Relaxed surfaces of BaLaCaZnO4F (Fmmm)

Miller indices refer to the conventional cell with roughly a = 9.6 Å, b = 9.6 Å, c = 11.3 Å. A slab's termination, or an adsorbate's site, needn't be the most stable one. Unless it was free, the lattice is the bulk crystal's, which may come from another functional.

A (101) slab (6 Ba, 6 Ca, 6 F, 6 La, 24 O and 6 Zn atoms), relaxed in r2SCAN:
54
Lattice="7.4642 0 0 0 9.5547 0 0 0 26.8308" pbc="T T F"
F 1.43 7.227 8.009
O 3.268 0.373 8.192
Zn 5.108 0.088 8.256
La 1.077 9.502 8.52
O 6.472 1.373 8.74
O 6.078 8.136 8.937
O 1.857 4.633 9.644
Ca 7.446 6.365 9.641
Ba 3.651 6.874 9.621
Ba 3.664 2.617 9.744
Ca 7.417 3.225 9.871
O 5.595 4.788 9.868
O 1.247 1.393 10.513
O 1.148 8.161 10.614
La 6.449 9.515 11.027
O 4.202 0.001 11.379
Zn 2.277 9.543 11.515
F 5.972 2.365 11.582
Zn 2.135 4.75 11.582
F 5.987 7.157 11.678
O 0.234 4.707 11.963
La 5.427 4.78 12.182
O 3.265 3.322 12.422
O 3.266 6.2 12.361
Ca 4.404 1.543 13.415
Ba 0.672 2.381 13.415
Ba 0.672 7.13 13.415
Ca 4.404 7.973 13.415
O 6.49 9.553 13.353
O 2.318 9.553 13.478
O 5.543 3.322 14.409
O 5.542 6.2 14.47
La 3.381 4.78 14.649
O 1.11 4.707 14.868
F 2.836 2.365 15.249
Zn 6.672 4.75 15.249
F 2.821 7.157 15.153
Zn 6.531 9.543 15.315
O 4.606 0.001 15.452
La 2.359 9.515 15.804
O 0.196 8.161 16.217
O 0.097 1.393 16.318
Ca 1.391 3.225 16.96
O 3.213 4.788 16.963
Ba 5.143 2.617 17.087
O 6.95 4.633 17.187
Ca 1.362 6.365 17.189
Ba 5.157 6.874 17.21
O 2.729 8.136 17.894
O 2.336 1.373 18.091
La 0.267 9.502 18.311
Zn 3.7 0.088 18.575
O 5.54 0.373 18.639
F 7.378 7.227 18.821

A (101) slab (6 Ba, 6 Ca, 6 F, 6 La, 24 O and 6 Zn atoms), relaxed in r2SCAN with the first 21 atoms held:
54
Lattice="7.4642 0 0 0 9.5547 0 0 0 26.5481" pbc="T T F"
O 4.209 3.35 11.306
O 4.209 6.205 11.306
La 2.041 4.777 11.571
O 7.217 4.777 11.966
Zn 5.252 0 12.175
F 1.53 2.389 12.184
Zn 5.273 4.777 12.192
F 1.53 7.166 12.184
O 3.307 0 12.401
La 1.02 0 12.796
O 6.315 1.428 13.061
O 6.315 8.127 13.061
O 2.064 4.777 13.893
Ba 3.732 2.389 14.019
Ca 0 3.222 14.019
Ca 0 6.333 14.019
Ba 3.732 7.166 14.019
O 5.401 4.777 14.146
O 1.149 1.428 14.977
O 1.149 8.127 14.977
La 6.445 0 15.242
La 4.912 0 7.998
O 2.835 0 8.348
Zn 0.93 0 8.474
F 4.668 2.349 8.52
F 4.668 7.206 8.52
Zn 0.738 4.777 8.806
O 6.35 4.777 8.915
La 4.148 4.777 9.14
O 1.881 3.374 9.424
O 1.881 6.18 9.424
O 5.131 0 10.159
O 0.974 0 10.421
Ca 2.994 1.598 10.36
Ca 2.994 7.957 10.36
Ba 6.721 2.396 10.515
Ba 6.721 7.159 10.515
O 4.138 0 15.407
F 5.944 2.378 15.672
F 5.944 7.177 15.672
Zn 2.253 0 15.865
Zn 2.232 4.777 15.917
O 0.301 4.777 16.127
O 3.236 3.249 16.586
O 3.236 6.305 16.586
La 5.362 4.777 16.79
O 6.291 0 17.472
Ca 4.469 1.572 17.529
Ca 4.469 7.982 17.529
Ba 0.694 2.283 17.624
Ba 0.694 7.272 17.624
O 2.601 0 17.771
O 5.884 3.129 18.276
O 5.884 6.426 18.276

A (011) slab (6 Ba, 6 Ca, 6 F, 6 La, 24 O and 6 Zn atoms), relaxed in r2SCAN:
54
Lattice="7.4629 0 0 0 9.5589 0 0 0 26.8106" pbc="T T F"
F 4.538 2.195 8.035
O 6.339 9.132 8.326
Zn 0.683 9.492 8.327
Ca 4.218 0.052 8.652
O 2.126 8.288 8.757
O 1.57 1.51 8.96
Ba 6.707 2.609 9.639
O 4.967 4.937 9.605
La 2.997 3.125 9.67
Ba 6.758 6.976 9.745
O 1.186 4.805 9.807
La 3.021 6.4 9.758
O 4.13 1.371 10.718
O 4.309 8.082 10.662
Ca 2.054 0.052 10.983
O 7.252 0.03 11.397
Zn 5.292 9.553 11.536
F 1.577 2.46 11.65
Zn 5.205 4.812 11.612
F 1.541 7.212 11.553
O 3.275 4.827 11.849
Ca 1.02 4.783 12.201
O 6.325 3.372 12.337
O 6.323 6.197 12.439
O 2.075 0.005 13.289
La 0 1.624 13.405
Ba 3.731 2.391 13.405
Ba 3.731 7.191 13.405
La 0 7.986 13.405
O 5.388 0.005 13.521
O 1.14 6.197 14.371
O 1.138 3.372 14.474
Ca 6.443 4.783 14.609
O 4.188 4.827 14.961
F 5.886 2.46 15.161
Zn 2.258 4.812 15.199
F 5.921 7.212 15.258
Zn 2.171 9.553 15.275
O 0.211 0.03 15.414
Ca 5.409 0.052 15.827
O 3.333 1.371 16.093
O 3.154 8.082 16.148
O 6.277 4.805 17.004
La 4.466 3.125 17.141
La 4.442 6.4 17.052
Ba 0.705 6.976 17.066
Ba 0.756 2.609 17.172
O 2.495 4.937 17.206
O 5.893 1.51 17.85
O 5.337 8.288 18.054
Ca 3.245 0.052 18.159
O 1.124 9.132 18.484
Zn 6.78 9.492 18.484
F 2.925 2.195 18.776

A (111) slab (8 Ba, 8 Ca, 8 F, 8 La, 32 O and 8 Zn atoms), relaxed in r2SCAN:
72
Lattice="7.4642 0 0 -1.3435 12.05 0 0 0 27.4438" pbc="T T F"
F 0.078 10.756 7.975
O 0.812 2.482 8.274
O 3.877 8.493 8.316
Ca 5.887 9.459 8.852
Ca 2.743 3.382 8.956
O 1.825 5.432 9.276
Ba 2.315 10.178 9.331
O 4.819 11.44 9.289
La 0.931 0.675 9.401
O 3.324 1.185 9.42
Ba 6.795 4.121 9.442
O 6.392 7.168 9.41
Zn 5.138 0.959 9.589
Zn 0.745 6.971 9.571
La 3.992 6.868 9.671
O 4.248 4.321 10.524
O 6.371 1.747 10.821
O -0.295 10.242 10.771
F 1.557 2.969 10.934
O 1.915 7.755 10.879
F 4.567 8.976 10.968
La 2.117 5.248 11.843
La 5.186 11.289 11.809
O -0.232 5.09 11.958
O 2.799 11.171 11.982
Zn 5.289 4.891 12.169
Zn 0.868 10.92 12.212
Ba 3.627 1.823 12.306
Ba -0.722 7.926 12.291
O 4.175 6.51 12.439
O 1.137 0.513 12.508
Ca 0.012 2.517 12.73
Ca 3.058 8.581 12.762
F 5.93 0.799 13.715
O 5.45 3.714 13.733
O 2.014 3.862 13.711
F 1.534 6.777 13.728
O 5.031 9.904 13.682
O 1.089 9.722 13.762
Ca -0.012 5.06 14.714
Ca 3.062 11.045 14.682
O 6.328 7.063 14.935
O 3.289 1.067 15.005
Ba 3.837 5.753 15.138
Zn 5.252 8.707 15.232
Ba -0.622 11.7 15.152
Zn 2.176 2.685 15.275
O 0.232 2.486 15.486
O 3.321 8.455 15.462
La 5.347 2.328 15.6
La 0.935 8.337 15.635
F 5.907 4.607 16.51
F 1.553 10.651 16.476
O 1.093 5.83 16.623
O 4.205 11.871 16.565
O 6.416 9.384 16.672
O 3.216 3.255 16.92
La 3.472 0.708 17.773
Zn 6.719 0.605 17.873
Zn 2.326 6.617 17.854
O 1.072 0.408 18.034
Ba 0.669 3.455 18.002
O 4.14 6.391 18.024
La 6.533 6.901 18.043
Ba 3.806 9.448 18.112
O 5.64 2.145 18.167
O 1.302 8.186 18.154
Ca 4.722 4.195 18.488
Ca 0.233 10.167 18.592
O 2.244 11.134 19.128
O 6.652 5.094 19.17
F 6.043 8.87 19.468

A (010) slab (6 Ba, 6 Ca, 6 F, 6 La, 24 O and 6 Zn atoms), relaxed in r2SCAN:
54
Lattice="7.4642 0 0 -1.3435 7.3423 0 0 0 30.1321" pbc="T T F"
F 0.281 1.27 7.299
Ba -0.581 3.554 8.013
O 1.752 4.371 8.949
O 4.502 2.991 8.958
Ca 0.052 0.083 9.06
O 6.327 5.294 9.957
La 2.246 2.401 10.189
La 3.99 4.965 10.189
Zn 0.852 5.514 10.225
Zn 5.348 1.865 10.291
O -0.127 2.108 10.255
O 4.23 7.272 10.346
O 1.972 0.103 10.389
O 4.226 2.69 11.725
O 1.953 4.697 11.719
Ca 0.042 0.065 11.944
Ba -0.604 3.695 12.636
F 4.682 5.507 12.626
Ba 3.765 0.008 12.677
F 1.571 1.883 12.659
Ca 3.106 3.693 13.481
O 6.365 1.006 13.649
O -0.156 6.401 13.648
La 1.072 1.269 15.066
O 3.351 1.64 15.066
Zn 5.291 1.883 15.066
O 1.027 3.572 15.066
O 5.172 3.83 15.066
Zn 0.915 5.517 15.066
O 2.861 5.754 15.066
La 5.147 6.122 15.066
O 6.365 1.006 16.483
O -0.156 6.401 16.484
Ca 3.106 3.693 16.651
Ba 3.765 0.008 17.455
F 1.571 1.883 17.473
Ba -0.604 3.695 17.496
F 4.682 5.507 17.507
Ca 0.042 0.065 18.188
O 4.226 2.69 18.407
O 1.953 4.697 18.413
O 1.972 0.103 19.743
Zn 5.348 1.865 19.841
O 4.23 7.272 19.786
O -0.127 2.108 19.877
La 2.246 2.401 19.943
La 3.99 4.965 19.943
Zn 0.852 5.514 19.908
O 6.327 5.294 20.175
Ca 0.052 0.083 21.072
O 4.502 2.991 21.174
O 1.752 4.371 21.183
Ba -0.581 3.554 22.119
F 0.281 1.27 22.833
